Relaxed structures from a DFT study of interstitial B in In3AlAs4 (P-43m)

They can include metastable forms and reference structures, such as a clean host or a free molecule. Learned potentials proposed many of the starting structures, and made any amorphous part.

A periodic cell (Al6As24BIn18, charge +2, atomic moments summing to 0.5 μB), relaxed in r2SCAN+rVV10:
49
Lattice="-5.9727 -5.9727 5.9727 -5.9727 5.9727 5.9727 -5.9727 0 -11.9455" pbc="T T T"
In -8.947 -0.015 -8.917
As -7.382 1.413 -7.389
As -10.484 -1.409 -7.326
Al -5.86 0.084 -5.985
In -8.917 3.029 -6.024
In -8.953 -2.978 -5.878
As -10.577 1.555 -4.631
As -10.533 -4.55 -4.515
As -13.37 -1.391 -4.52
As -7.22 -1.249 -4.318
In -2.924 0.056 -3.101
In -11.974 -3 -2.994
In -9.232 0.053 -3.047
In -12.021 3.024 -3.017
B -6.343 -0.39 -2.598
As -4.708 -1.284 -1.596
As -7.224 1.249 -1.606
As -10.544 -1.457 -1.426
As -13.38 1.481 -1.401
As -10.534 4.515 -1.449
In -8.818 -2.883 -0.065
In -8.943 2.954 -0.07
Al -11.977 -0.019 -0.03
Al -5.89 0.064 0.167
As -10.384 -4.437 1.331
As -10.406 1.314 1.325
As -13.379 -1.416 1.434
As -1.497 -1.403 1.378
As -7.377 4.483 1.378
As -7.312 -1.418 1.475
As -4.463 1.495 1.504
In -11.839 -2.938 2.892
In -11.883 2.715 2.911
In -14.963 -0.024 2.983
In -8.916 -0.04 3.007
In -5.957 3.008 3.013
In -5.931 -2.99 3.065
As -7.411 -4.553 4.543
As -10.496 -1.436 4.55
As -13.379 1.376 4.534
As -7.428 1.465 4.526
Al -5.972 -5.966 5.963
In -8.918 -2.963 5.979
Al -11.935 -0.023 5.964
Al -6.007 0.032 5.975
In -9.015 2.962 5.971
As -10.563 1.439 7.404
In -8.964 0.05 8.958
As -10.506 -1.391 10.507

A periodic cell (Al12As48BIn36, charge +3), relaxed in r2SCAN+rVV10:
97
Lattice="5.9727 11.9455 5.9727 5.9727 5.9727 -11.9455 -5.9727 11.9455 -5.9727" pbc="T T T"
In 0.025 14.933 -14.935
As 1.462 16.531 -13.367
In 3.026 8.952 -11.953
In 2.866 14.804 -12.021
In 3.045 20.915 -11.978
In -2.968 14.925 -11.934
Al -0.022 17.905 -11.944
As 1.388 19.418 -10.594
As 4.571 10.496 -10.514
As 1.406 13.329 -10.472
As -1.421 16.485 -10.508
As 4.559 22.476 -10.527
As 4.751 16.671 -10.233
In 5.992 8.925 -8.969
In 2.985 11.873 -8.962
In 5.998 14.609 -8.99
In -0.049 14.901 -8.955
In 2.695 17.915 -8.973
In 6.08 20.95 -9.047
In 3.02 23.926 -8.983
In 2.994 5.965 -8.919
In 0.01 8.942 -8.926
B 5.559 17.502 -8.508
As 7.18 16.62 -7.566
As 4.7 19.133 -7.546
As 1.428 22.48 -7.471
As 4.56 7.397 -7.4
As 1.432 10.497 -7.387
As 7.415 10.487 -7.411
As -1.434 13.323 -7.412
As 4.509 13.288 -7.359
As 7.435 22.451 -7.395
As 4.561 25.334 -7.406
As 1.384 16.409 -7.35
In 3 8.947 -5.969
In -2.955 8.958 -5.968
Al 0.022 11.938 -5.976
Al 5.988 11.88 -5.972
In -2.985 14.889 -5.989
Al -0.026 17.886 -5.967
Al 5.981 23.877 -6.012
Al 0.043 5.99 -5.949
In 9.115 14.783 -5.89
In 3.02 14.918 -5.948
In 2.896 20.978 -5.941
Al 6.01 17.92 -5.777
As -1.401 10.516 -4.552
As 7.379 13.381 -4.575
As -1.414 16.43 -4.553
As 10.519 16.518 -4.555
As 1.461 19.297 -4.581
As 4.593 22.413 -4.586
As 1.455 7.413 -4.523
As 4.536 10.513 -4.537
As -4.535 13.341 -4.549
As 1.448 13.366 -4.549
As 4.546 16.466 -4.493
As 7.461 19.38 -4.497
In -2.962 5.996 -2.971
In 2.984 5.957 -2.983
In 0.028 8.985 -2.994
In 5.934 8.95 -2.991
In -2.937 11.951 -3.009
In 2.997 11.959 -2.982
In 0.038 14.915 -2.985
In 6.011 14.936 -2.954
In -2.959 17.843 -2.998
In 3.013 17.933 -2.959
In 0.059 20.907 -3.018
In 3.001 23.854 -3.023
As -1.375 19.308 -1.502
As 1.441 4.509 -1.438
As -1.367 7.427 -1.395
As 4.554 7.373 -1.432
As 1.447 10.523 -1.417
As -1.393 13.358 -1.425
As 4.58 13.369 -1.44
As 1.44 16.506 -1.444
As 7.422 16.486 -1.4
As 4.568 19.338 -1.406
As 1.465 22.438 -1.443
In 3.105 15.038 -0.062
Al 0.024 5.915 -0.006
In 3.035 8.978 -0.035
Al 5.995 11.949 -0.004
Al 0.111 12.025 -0.009
Al 0.044 17.919 0.01
Al 0.038 23.865 -0.029
As 1.534 7.323 1.346
As 1.552 13.475 1.337
As 4.58 10.501 1.417
As 7.424 13.355 1.418
As 1.457 19.357 1.434
As 4.603 16.53 1.464
In 3.047 12.018 2.898
In 5.993 14.9 2.977
As 4.56 13.35 4.549

A periodic cell (Al12As48BIn36, charge +1), relaxed in r2SCAN+rVV10:
97
Lattice="5.9727 11.9455 5.9727 5.9727 5.9727 -11.9455 -5.9727 11.9455 -5.9727" pbc="T T T"
B 1.049 18.97 -16.865
As 1.399 16.474 -13.373
Al 0.008 11.958 -11.948
In 2.994 14.93 -11.941
Al 0.009 17.933 -11.932
In 2.99 20.916 -11.918
As 4.523 10.526 -10.547
As 1.433 13.381 -10.52
As -1.428 16.495 -10.526
As 4.55 16.493 -10.523
As 1.428 19.356 -10.512
As 4.55 22.477 -10.505
In -0.011 8.969 -8.959
In 2.974 11.956 -8.955
In 0.008 14.94 -8.975
In 5.957 14.929 -8.956
In 2.998 17.923 -8.966
In 5.977 20.916 -8.95
In 5.96 26.862 -8.988
In 2.988 23.901 -8.95
In 5.825 9.165 -8.76
As 4.521 7.377 -7.402
As 1.42 10.521 -7.401
As -1.425 13.352 -7.426
As 4.534 13.376 -7.395
As 1.436 16.495 -7.417
As 7.386 16.486 -7.408
As 4.546 19.355 -7.408
As 1.429 22.468 -7.406
As 7.405 22.474 -7.395
As 4.548 25.329 -7.398
As 7.415 10.624 -7.296
In -2.783 15.139 -6.123
Al 11.798 17.762 -6.117
In 2.987 2.995 -5.983
Al -0.003 5.985 -5.966
In 2.974 8.965 -5.968
Al 0.016 11.961 -5.964
In 2.985 14.947 -5.977
In 8.907 14.891 -5.991
Al 5.96 17.915 -5.982
Al 0.075 17.98 -5.999
In 3.018 20.941 -5.985
In 8.937 20.881 -5.984
Al 5.948 12.008 -5.9
As -1.424 10.503 -4.572
As 10.451 16.432 -4.556
As 1.484 19.374 -4.564
As 7.376 19.351 -4.551
As 1.426 7.408 -4.541
As 4.529 10.522 -4.541
As 1.436 13.382 -4.544
As 7.382 13.401 -4.489
As 4.541 16.497 -4.545
As -1.321 16.598 -4.532
As 4.56 22.489 -4.543
As -3.855 14.075 -3.86
In -2.982 5.972 -2.984
In 2.992 5.984 -2.999
In 0.009 8.959 -2.98
In 5.969 8.975 -2.99
In 2.984 11.95 -2.976
In 0.029 14.944 -2.985
In 5.961 14.968 -2.957
In 2.997 17.928 -2.986
In 8.933 17.915 -3.017
In -0.014 20.866 -3.038
In 2.957 23.889 -3.011
In -2.791 11.808 -2.791
As 1.4 4.553 -1.451
As 1.418 22.407 -1.491
As -1.425 7.402 -1.428
As 4.553 7.403 -1.439
As 1.429 10.52 -1.423
As 4.54 13.382 -1.428
As 1.442 16.505 -1.423
As 7.402 16.515 -1.413
As -1.427 19.349 -1.429
As 4.547 19.356 -1.424
As -1.334 13.404 -1.336
Al 0.011 5.992 0.01
In 2.995 8.957 -0.015
Al 5.965 11.942 -0.013
In 2.996 14.943 0.002
Al -0.003 17.915 -0.004
In 2.96 20.891 -0.011
Al 0.058 11.943 0.055
As 1.43 7.415 1.428
As 4.54 10.514 1.415
As 1.448 13.4 1.447
As 7.395 13.378 1.404
As 4.55 16.5 1.431
As 1.428 19.334 1.427
In 2.985 5.995 2.984
In 2.962 11.924 2.962
In 5.961 14.909 2.964
As 4.497 13.368 4.497

A periodic cell (Al12As48BIn36, atomic moments summing to 0.5 μB), relaxed in r2SCAN+rVV10:
97
Lattice="5.9727 11.9455 5.9727 5.9727 5.9727 -11.9455 -5.9727 11.9455 -5.9727" pbc="T T T"
B 0.798 19.261 -16.578
In 2.98 11.958 -14.936
As 1.433 16.49 -13.403
Al -0.004 11.981 -11.951
In 3.01 14.943 -11.962
In 2.942 20.92 -12.005
Al 0.019 17.922 -11.946
As 4.503 10.562 -10.575
As 4.516 22.465 -10.556
As 1.449 13.396 -10.54
As -1.419 16.488 -10.537
As 4.566 16.492 -10.519
As 1.439 19.351 -10.529
In 5.806 8.9 -9.034
In 0.003 8.967 -8.97
In 8.924 11.9 -8.96
In 2.984 11.969 -8.965
In 0.029 14.948 -8.992
In 5.971 14.921 -8.959
In 3.008 17.929 -8.973
In 5.955 20.924 -8.988
In 2.988 23.902 -8.976
In 5.962 26.879 -8.994
As -1.383 13.338 -7.468
As 4.504 7.363 -7.369
As 1.441 10.518 -7.413
As 7.29 10.497 -7.439
As 4.533 13.383 -7.396
As 1.439 16.515 -7.417
As 7.404 16.485 -7.413
As 4.558 19.36 -7.414
As 10.475 19.369 -7.429
As 1.439 22.472 -7.413
As 7.362 22.495 -7.424
As 4.539 25.34 -7.414
In -2.716 15.11 -6.13
Al -0.009 5.989 -5.965
In 2.984 8.967 -5.962
Al 0.03 11.951 -5.979
Al 5.961 11.952 -5.967
In 8.927 14.886 -5.993
In 2.984 14.954 -5.983
Al 5.983 17.923 -5.987
Al 0.104 18.021 -5.981
In 8.923 20.929 -6.016
In 3.037 20.954 -5.988
Al 11.817 17.94 -5.936
As -1.384 10.466 -4.595
As 4.548 16.504 -4.556
As 7.403 19.357 -4.557
As 1.445 7.392 -4.542
As 4.534 10.53 -4.543
As 1.433 13.385 -4.549
As 7.374 13.37 -4.538
As 10.44 16.442 -4.549
As -1.291 16.634 -4.549
As 1.499 19.424 -4.537
As 4.563 22.503 -4.536
As -3.589 14.064 -3.883
In 3.007 5.97 -2.994
In 0.033 8.944 -2.985
In 5.981 8.974 -3.006
In 2.98 11.951 -2.981
In 0.011 14.945 -2.989
In 5.959 14.94 -2.991
In 3.004 17.934 -2.991
In 8.931 17.904 -2.988
In 0.001 20.91 -2.974
In 2.94 23.88 -2.994
In -2.731 11.807 -2.833
As -1.446 19.324 -1.452
As 1.436 4.533 -1.437
As -1.414 7.401 -1.442
As 4.571 7.409 -1.447
As 1.44 10.514 -1.417
As 4.54 13.379 -1.432
As 1.447 16.505 -1.43
As 7.369 16.498 -1.424
As 4.546 19.369 -1.427
As 1.372 22.506 -1.399
As -1.305 13.388 -1.311
Al 0.02 5.987 -0.004
In 3.01 8.951 -0.009
Al 5.972 11.943 -0.014
In 3.003 14.949 0.001
In 8.95 14.947 -0.019
Al -0.008 17.917 -0.014
In 2.944 20.914 -0.033
Al 0.085 11.946 0.073
As 1.441 7.405 1.423
As 4.555 10.513 1.421
As 7.396 13.381 1.407
As 4.551 16.507 1.437
As 1.423 19.345 1.414
As 1.474 13.399 1.461
In 2.997 11.937 2.98
In 5.969 14.919 2.975

A periodic cell (Al12As48BIn36, charge +2, atomic moments summing to 0.6 μB), relaxed in r2SCAN+rVV10:
97
Lattice="5.9727 11.9455 5.9727 5.9727 5.9727 -11.9455 -5.9727 11.9455 -5.9727" pbc="T T T"
Al 0 17.914 -17.911
As 1.421 19.348 -16.492
In 2.975 17.928 -14.935
As 1.437 16.48 -13.375
As 4.532 19.366 -13.378
Al 5.96 11.937 -11.954
In 3.046 14.979 -11.956
Al -0.002 17.899 -11.958
In 2.978 20.912 -11.955
In 3.029 8.964 -11.94
Al 0.15 12.032 -11.948
Al 5.961 17.951 -11.949
As 4.553 10.527 -10.502
As 1.514 13.449 -10.494
As 7.359 13.369 -10.513
As -1.439 16.491 -10.525
As 4.564 16.533 -10.492
As 1.414 19.354 -10.531
As 4.547 22.457 -10.524
In 6.102 20.955 -9.058
In 3.025 5.959 -8.956
In 5.976 8.959 -8.959
In 8.911 11.944 -8.967
In -0.011 14.94 -8.969
In 2.919 17.904 -8.969
In 5.99 26.859 -8.96
In 0.158 8.939 -8.857
In 3.025 11.971 -8.944
In 5.959 14.935 -8.947
In 8.905 17.952 -8.92
In 3.026 23.805 -8.859
As 4.812 19.157 -7.592
As 4.56 7.399 -7.399
As 7.385 10.518 -7.388
As -1.434 13.373 -7.42
As 4.564 13.386 -7.361
As 7.469 16.392 -7.375
As 1.396 16.498 -7.379
As 7.455 22.471 -7.404
As 4.569 25.301 -7.364
As 1.504 10.561 -7.341
As 1.245 22.316 -7.261
Al -0.16 17.872 -6.061
In 3.023 8.947 -5.954
In -2.978 8.966 -5.961
Al -0.013 11.953 -5.973
In -3.006 14.917 -5.992
In 2.969 14.928 -5.971
Al 6.102 17.826 -5.955
B 1.688 20.906 -5.973
In 3.951 20.885 -5.967
Al 5.987 11.943 -5.945
In 8.999 14.846 -5.907
As 1.228 19.492 -4.688
As 1.398 7.417 -4.587
As 4.545 16.503 -4.579
As -1.436 10.534 -4.546
As 4.532 10.547 -4.522
As 7.421 13.301 -4.45
As 1.404 13.388 -4.547
As -1.475 16.48 -4.537
As 10.536 16.467 -4.54
As 7.449 19.339 -4.544
As 4.812 22.64 -4.368
In 3.011 18.019 -3.085
In 2.894 5.93 -3.045
In -2.945 5.988 -2.999
In 5.829 8.848 -3.044
In -0.01 8.965 -3.006
In 2.94 11.955 -2.981
In -0.013 14.945 -2.993
In 5.981 14.95 -2.99
In 2.94 23.91 -2.983
In -0.142 21.011 -2.911
As 4.4 7.374 -1.457
As 4.536 13.384 -1.468
As 1.442 16.565 -1.52
As 4.542 19.377 -1.453
As 1.397 4.521 -1.434
As -1.412 7.414 -1.433
As 1.385 10.533 -1.435
As 7.412 16.494 -1.44
As -1.433 19.294 -1.434
As 1.43 22.457 -1.421
In 3.016 15.001 -0.079
In 2.903 8.963 -0.001
In 8.962 14.935 -0.011
Al 0.028 17.922 -0.006
Al 5.967 17.915 -0.033
Al 5.836 11.992 0.08
As 1.492 13.4 1.347
As 4.431 10.534 1.443
As 7.388 13.366 1.398
As 4.561 16.496 1.406
As 1.445 19.338 1.425
In 5.957 14.916 2.972
As 4.549 13.362 4.542

A periodic cell (Al6As24BIn18, charge +3), relaxed in r2SCAN+rVV10:
49
Lattice="-5.9727 -5.9727 5.9727 -5.9727 5.9727 5.9727 -5.9727 0 -11.9455" pbc="T T T"
As -7.473 1.443 -7.412
As -10.517 4.546 -7.377
In -9.05 -2.996 -6.059
Al -6.072 -0.005 -6.021
In -9.008 2.979 -5.943
As -10.585 -4.508 -4.593
As -7.51 -1.43 -4.627
As -10.529 1.408 -4.53
As -4.72 1.335 -4.445
In -2.936 0.039 -3.078
In -12.038 -3.018 -3.032
In -8.989 -0.03 -2.984
In -11.943 3.006 -3.021
In -6.062 3.038 -2.969
In -14.853 -0.059 -2.907
As -10.619 -1.439 -1.5
As -7.456 1.446 -1.467
As -13.366 1.482 -1.431
As -10.534 4.603 -1.433
As -7.269 -4.296 -1.269
As -4.778 -1.601 -1.311
B -6.424 -2.543 -0.46
Al -11.995 -0.003 -0.054
In -8.96 3.036 -0.072
In -9.318 -3.058 0.015
Al -5.976 0.182 0
As -7.31 -1.601 1.172
As -10.437 1.359 1.298
As -13.396 -1.38 1.429
As -1.464 -1.442 1.404
As -7.404 4.522 1.4
As -4.52 1.468 1.452
In -11.976 2.927 2.662
In -15.05 0.002 2.878
In -5.948 -3.098 2.986
In -3.009 -0.03 2.977
In -5.938 3.031 2.978
In -9.04 0.071 3.059
As -10.544 -1.445 4.53
As -4.621 -1.425 4.484
As -7.36 1.427 4.487
As -7.478 -4.565 4.565
In -8.978 -2.955 5.985
Al -11.877 0.008 6.034
Al -5.981 -0.007 5.971
In -8.936 2.87 6.034
Al -6.006 5.943 5.955
As -7.416 -1.418 7.377
As -10.439 1.33 7.488

A periodic cell (Al6As24BIn18, charge +3), relaxed in r2SCAN+rVV10:
49
Lattice="-5.9727 -5.9727 5.9727 -5.9727 5.9727 5.9727 -5.9727 0 -11.9455" pbc="T T T"
As -7.35 1.359 -7.487
In -8.959 -2.786 -5.979
Al -5.979 0.003 -5.955
In -8.971 2.772 -5.984
As -10.336 -4.706 -4.71
As -4.577 1.488 -4.581
As -7.356 -1.406 -4.49
As -10.565 1.35 -4.46
In -11.904 -2.983 -2.986
In -3.07 0.028 -2.985
In -11.971 2.997 -2.995
In -8.909 0.006 -2.946
As -10.451 -1.464 -1.448
As -4.582 -1.426 -1.441
As -7.391 1.478 -1.429
As -13.553 1.26 -1.258
As -10.57 4.443 -1.329
As -16.274 -1.255 -1.247
In -8.912 -2.975 0.024
B -14.921 -0.002 0.002
Al -11.819 -0.016 -0.008
Al -5.968 0.025 -0.002
Al -0.123 -0.012 0.017
In -8.9 2.977 0.074
As -13.584 -1.272 1.241
As -1.496 -1.466 1.448
As -7.357 -1.427 1.431
As -4.549 1.481 1.422
As -10.465 1.414 1.452
As -7.398 4.621 1.475
In -3.03 0.016 2.945
In -11.922 -2.962 2.999
In -5.985 -3.024 2.987
In -8.861 0.032 2.978
In -11.926 2.945 2.979
In -5.988 3.014 2.967
In -14.977 -0.048 3.175
As -7.443 -4.558 4.516
As -4.587 -1.398 4.485
As -10.512 -1.349 4.485
As -13.363 1.437 4.559
As -7.358 1.494 4.58
In -9.015 -2.996 5.886
In -9.006 2.999 5.942
Al -11.939 0.008 5.97
Al -5.97 -0.003 5.957
As -7.346 -1.54 7.303
As -10.52 1.438 7.385
In -8.901 -0.046 8.764

A periodic cell (Al6As24BIn18, charge +3), relaxed in r2SCAN+rVV10:
49
Lattice="-5.9727 -5.9727 5.9727 -5.9727 5.9727 5.9727 -5.9727 0 -11.9455" pbc="T T T"
As -10.443 4.435 -7.463
As -10.486 -1.346 -7.415
As -7.379 1.418 -7.417
In -8.848 -2.864 -6.083
Al -5.976 0.016 -5.969
In -8.95 2.91 -5.96
B -11.905 -4.075 -5.899
As -10.568 -4.498 -4.602
As -7.385 -1.401 -4.514
As -10.509 1.406 -4.528
As -4.569 1.475 -4.547
As -13.44 4.423 -4.474
In -3.203 -0.227 -3.175
In -8.949 0.017 -2.974
In -14.945 0.052 -2.955
In -11.922 2.927 -2.968
In -5.992 2.992 -2.957
In -12.05 -2.856 -2.898
As -4.554 -1.455 -1.362
As -10.479 -1.412 -1.413
As -13.363 1.41 -1.404
As -7.409 1.443 -1.425
As -10.552 4.535 -1.417
In -8.958 -3.001 -0.003
Al -11.917 0.011 0.013
Al -6.005 0.013 -0.003
In -8.957 2.982 0.004
As -13.359 -1.459 1.375
As -7.435 -1.423 1.417
As -10.505 1.441 1.433
As -4.557 1.407 1.417
As -7.362 4.538 1.432
In -5.852 -2.853 2.897
In -8.963 0.012 2.975
In -2.959 0.051 2.957
In -5.988 2.931 2.982
In -11.922 2.991 2.966
In -14.735 -0.218 3.163
As -10.535 -1.397 4.519
As -7.408 1.407 4.53
As -13.352 1.47 4.545
As -7.257 -4.437 4.707
Al -11.947 0.018 5.971
Al -5.973 0.03 5.974
In -8.966 2.905 5.964
Al -5.983 5.561 5.968
In -9.085 -2.861 6.095
As -7.428 -1.352 7.416
As -10.536 1.412 7.421

A periodic cell (Al12As48BIn36, charge +1), relaxed in r2SCAN+rVV10:
97
Lattice="5.9727 11.9455 5.9727 5.9727 5.9727 -11.9455 -5.9727 11.9455 -5.9727" pbc="T T T"
As 1.393 19.367 -16.437
In -0.009 14.942 -14.934
In 2.979 17.928 -14.921
As 1.425 16.492 -13.378
As 4.546 19.343 -13.359
As 4.522 25.289 -13.371
In 2.98 8.969 -11.951
Al 0.077 12.006 -11.975
In 3.017 14.965 -11.957
Al -0.013 17.904 -11.951
In 2.981 20.906 -11.954
Al 5.939 6.02 -11.872
Al 5.959 11.934 -11.949
Al 5.975 17.917 -11.937
Al 5.979 23.896 -11.93
As 4.53 10.523 -10.515
As 1.475 13.409 -10.538
As 7.367 13.38 -10.521
As -1.446 16.484 -10.526
As 4.545 16.515 -10.502
As 1.413 19.349 -10.541
As 4.533 22.468 -10.523
As 7.393 25.331 -10.518
In 0.02 8.965 -8.951
In 8.919 11.944 -8.981
In -2.992 11.973 -8.959
In 2.987 11.959 -8.96
In -0.018 14.897 -8.999
In 5.956 14.937 -8.951
In 2.947 17.923 -8.971
In 8.945 17.936 -8.952
In 5.981 20.908 -8.979
In 2.98 23.912 -8.979
In 2.977 5.982 -8.949
In 5.949 8.988 -8.928
As 4.537 7.402 -7.392
As 1.437 10.531 -7.399
As 7.393 10.537 -7.386
As -1.427 13.371 -7.394
As 4.545 13.375 -7.39
As 1.412 16.444 -7.449
As 7.392 16.499 -7.405
As 4.553 19.324 -7.421
As 10.509 19.346 -7.389
As 1.399 22.473 -7.431
As 7.408 22.466 -7.424
As 4.55 25.315 -7.411
Al -0.152 17.752 -6.077
In 3.209 21.133 -6.138
In 2.99 8.963 -5.969
Al -0.005 11.935 -5.968
Al 5.959 11.943 -5.959
In -3.05 14.88 -5.988
In 2.956 14.911 -5.982
In 8.941 14.933 -5.972
Al 5.983 17.925 -5.957
In 2.99 26.865 -5.988
Al 0.057 5.953 -5.911
In -2.984 8.962 -5.95
B 1.042 18.965 -4.874
As 7.382 13.386 -4.551
As 4.531 16.478 -4.568
As 1.441 7.424 -4.526
As -1.434 10.529 -4.53
As 4.537 10.52 -4.529
As 1.418 13.364 -4.541
As -1.519 16.422 -4.541
As 10.489 16.488 -4.538
As 7.398 19.359 -4.545
As 4.654 22.582 -4.525
As 2.135 20.078 -3.869
In -2.98 5.988 -2.991
In 2.961 5.957 -3.002
In 5.956 8.926 -2.998
In -0.001 8.965 -2.975
In 2.982 11.947 -2.976
In -0.026 14.91 -3.003
In 5.973 14.931 -2.977
In 3.161 17.794 -2.802
In -0.142 21.097 -2.788
As 4.504 7.387 -1.454
As 1.409 4.538 -1.437
As -1.423 7.406 -1.427
As 1.427 10.525 -1.421
As 4.546 13.371 -1.424
As 1.395 16.477 -1.436
As 7.402 16.491 -1.428
As 4.641 19.361 -1.328
As 1.442 22.567 -1.327
In 2.962 8.933 -0.005
Al 5.976 11.952 0.013
In 2.992 14.931 0.001
As 4.515 10.521 1.41
As 1.431 13.383 1.417
As 7.394 13.382 1.425
As 4.538 16.493 1.432
In 5.952 14.923 2.992

A periodic cell (Al6As24BIn18, charge +1), relaxed in r2SCAN+rVV10:
49
Lattice="-5.9727 -5.9727 5.9727 -5.9727 5.9727 5.9727 -5.9727 0 -11.9455" pbc="T T T"
In -8.839 0.081 -9.031
As -10.362 4.19 -7.545
As -10.461 -1.249 -7.443
As -7.222 1.393 -7.437
B -11.935 -4.897 -5.95
In -8.875 -2.739 -6.019
Al -11.944 0.066 -5.966
In -8.817 2.809 -5.951
Al -11.951 5.023 -5.96
Al -5.83 0.017 -5.915
As -10.612 -4.18 -4.644
As -7.332 -1.326 -4.493
As -10.491 1.416 -4.5
As -4.425 1.435 -4.428
In -5.968 -2.965 -2.979
In -12.001 -2.749 -2.91
In -8.933 0.027 -2.928
In -2.814 0.054 -2.804
In -11.918 2.839 -2.827
As -10.491 4.562 -1.462
As -4.494 -1.442 -1.429
As -7.373 1.474 -1.411
As -10.494 -1.351 -1.341
As -13.456 1.407 -1.295
Al -5.935 0.002 -0.063
In -8.956 -2.996 0.004
In -8.957 3.015 -0.002
Al -11.976 0.004 0.083
As -4.451 1.406 1.308
As -13.418 -1.444 1.442
As -7.417 -1.357 1.356
As -10.536 1.481 1.42
As -7.419 4.552 1.464
In -15.09 0.069 2.811
In -5.989 2.839 2.838
In -5.917 -2.756 2.93
In -8.979 0.029 2.932
In -11.941 -2.969 2.989
As -13.479 1.438 4.44
As -10.578 -1.325 4.502
As -7.42 1.415 4.508
As -7.288 -4.201 4.667
Al -12.082 0.013 5.928
In -9.031 -2.746 6.02
In -9.106 2.798 5.954
As -7.454 -1.25 7.455
As -10.699 1.392 7.451
As -7.566 4.169 7.559
In -9.071 0.089 9.038

A periodic cell (Al6As24BIn18, charge +2, atomic moments summing to 0.5 μB), relaxed in r2SCAN+rVV10:
49
Lattice="-5.9727 -5.9727 5.9727 -5.9727 5.9727 5.9727 -5.9727 0 -11.9455" pbc="T T T"
Al -5.993 0.015 -11.895
In -8.947 -0.103 -8.921
As -7.432 1.412 -7.405
As -10.483 -1.512 -7.346
Al -11.921 -0.086 -5.959
Al -5.997 -0.008 -5.976
In -8.942 -3.054 -5.917
In -8.976 2.939 -5.948
As -10.544 -4.545 -4.493
As -13.406 -1.443 -4.509
As -7.438 -1.417 -4.543
As -10.576 1.422 -4.549
As -4.585 1.463 -4.539
In -6.041 -2.972 -3.005
In -14.928 0.03 -2.977
In -9.022 -0.014 -3.019
In -3.052 0.033 -3.003
In -11.953 2.986 -2.966
In -6.067 2.966 -3.011
In -11.963 -2.995 -2.95
As -4.538 -1.47 -1.482
As -7.465 1.406 -1.462
As -16.442 -1.36 -1.352
As -10.552 -1.4 -1.417
As -13.378 1.43 -1.425
As -10.53 4.524 -1.398
Al -5.989 -0.027 -0.147
In -9.026 -2.957 -0.013
Al -12.012 -0.024 0.007
In -8.987 2.939 0.006
As -10.603 1.438 1.413
As -7.494 4.582 1.407
As -13.443 -1.421 1.453
As -7.311 -1.274 1.585
As -4.748 1.309 1.582
B -6.345 0.321 2.602
In -14.974 0.005 3.04
In -9.257 -0.043 3.041
In -5.987 3.26 3.027
In -5.936 -3.042 3.054
As -7.267 1.261 4.32
As -7.46 -4.582 4.573
As -10.665 -1.516 4.635
As -13.4 1.473 4.575
In -8.958 2.948 5.906
In -8.97 -2.972 5.984
Al -12.013 0.033 6.003
As -10.512 1.411 7.378
As -7.411 4.485 7.367

A periodic cell (Al6As24BIn18, charge +2, atomic moments summing to 0.6 μB), relaxed in r2SCAN+rVV10:
49
Lattice="-5.9727 -5.9727 5.9727 -5.9727 5.9727 5.9727 -5.9727 0 -11.9455" pbc="T T T"
As -7.345 1.369 -7.478
In -8.959 -2.797 -5.977
Al -5.966 0.004 -5.959
In -8.958 2.791 -5.974
As -10.349 -4.683 -4.694
As -4.567 1.475 -4.568
As -7.363 -1.394 -4.494
As -10.565 1.36 -4.474
In -11.886 -3.019 -3.033
In -3.039 0.017 -2.998
In -11.993 2.955 -2.951
In -8.928 0.008 -2.944
As -10.482 -1.47 -1.455
As -4.57 -1.419 -1.442
As -7.389 1.476 -1.438
As -16.305 -1.291 -1.282
As -13.533 1.296 -1.284
As -10.558 4.459 -1.347
In -8.93 -2.966 0.024
B -14.925 -0.024 0
Al -11.84 -0.009 -0.008
Al -5.969 0.028 -0.004
Al -0.104 -0.014 0.008
In -8.904 2.977 0.066
As -13.555 -1.291 1.28
As -7.369 -1.416 1.432
As -4.55 1.473 1.429
As -10.476 1.42 1.454
As -7.377 4.58 1.477
In -11.973 -2.941 2.945
In -3.01 0.012 2.943
In -5.978 -3.009 2.983
In -8.894 0.019 2.994
In -11.933 2.958 2.983
In -5.932 3.032 3.019
In -14.969 -0.029 3.162
As -7.431 -4.551 4.513
As -10.533 -1.391 4.49
As -4.58 -1.387 4.491
As -13.362 1.444 4.572
As -7.37 1.483 4.563
In -9.009 -2.998 5.899
In -8.99 3.003 5.943
Al -11.942 -0.006 5.972
Al -5.984 0.002 5.957
As -7.36 -1.518 7.321
As -10.524 1.443 7.374
As -7.44 4.5 7.426
In -8.917 -0.029 8.786

A periodic cell (Al6As24BIn18, charge +2, atomic moments summing to 0.6 μB), relaxed in r2SCAN+rVV10:
49
Lattice="-5.9727 -5.9727 5.9727 -5.9727 5.9727 5.9727 -5.9727 0 -11.9455" pbc="T T T"
As -7.41 1.336 -7.356
Al -5.789 0.068 -6.001
In -8.891 2.985 -5.99
In -8.999 -2.875 -5.871
As -10.761 1.619 -4.715
As -10.506 -4.522 -4.504
As -13.399 -1.399 -4.516
As -7.195 -1.309 -4.407
In -2.874 -0.052 -3.057
In -12.068 -3.067 -3.004
In -9.883 0.001 -3.004
B -7.622 -0.014 -2.993
In -14.953 0.043 -2.948
In -12.06 3.089 -2.947
As -7.15 1.276 -1.594
As -4.391 -1.452 -1.448
As -16.461 -1.441 -1.417
As -13.428 1.523 -1.355
As -10.465 4.502 -1.436
As -10.734 -1.598 -1.251
In -8.775 -2.94 -0.053
In -8.893 2.864 -0.124
Al -5.771 -0.077 0.028
Al -17.873 0.01 -0.004
Al -12.067 0.023 0.06
As -10.472 1.387 1.346
As -7.348 4.451 1.325
As -10.329 -4.504 1.369
As -7.305 -1.389 1.42
As -1.458 -1.371 1.405
As -4.49 1.465 1.429
As -13.402 -1.446 1.488
In -11.753 -2.933 2.869
In -8.937 -0.016 2.935
In -5.942 -3.002 2.989
In -14.939 0.017 3.005
In -3.013 -0.016 2.988
In -11.751 2.914 3.041
In -5.931 2.99 2.981
As -7.355 -4.576 4.514
As -10.447 -1.434 4.54
As -13.306 1.41 4.488
As -7.425 1.44 4.463
As -4.56 -1.408 4.562
Al -11.906 -0.019 5.946
Al -6.086 -0.005 5.893
In -8.892 -3.005 5.954
In -8.9 2.936 5.996
As -10.512 1.419 7.396
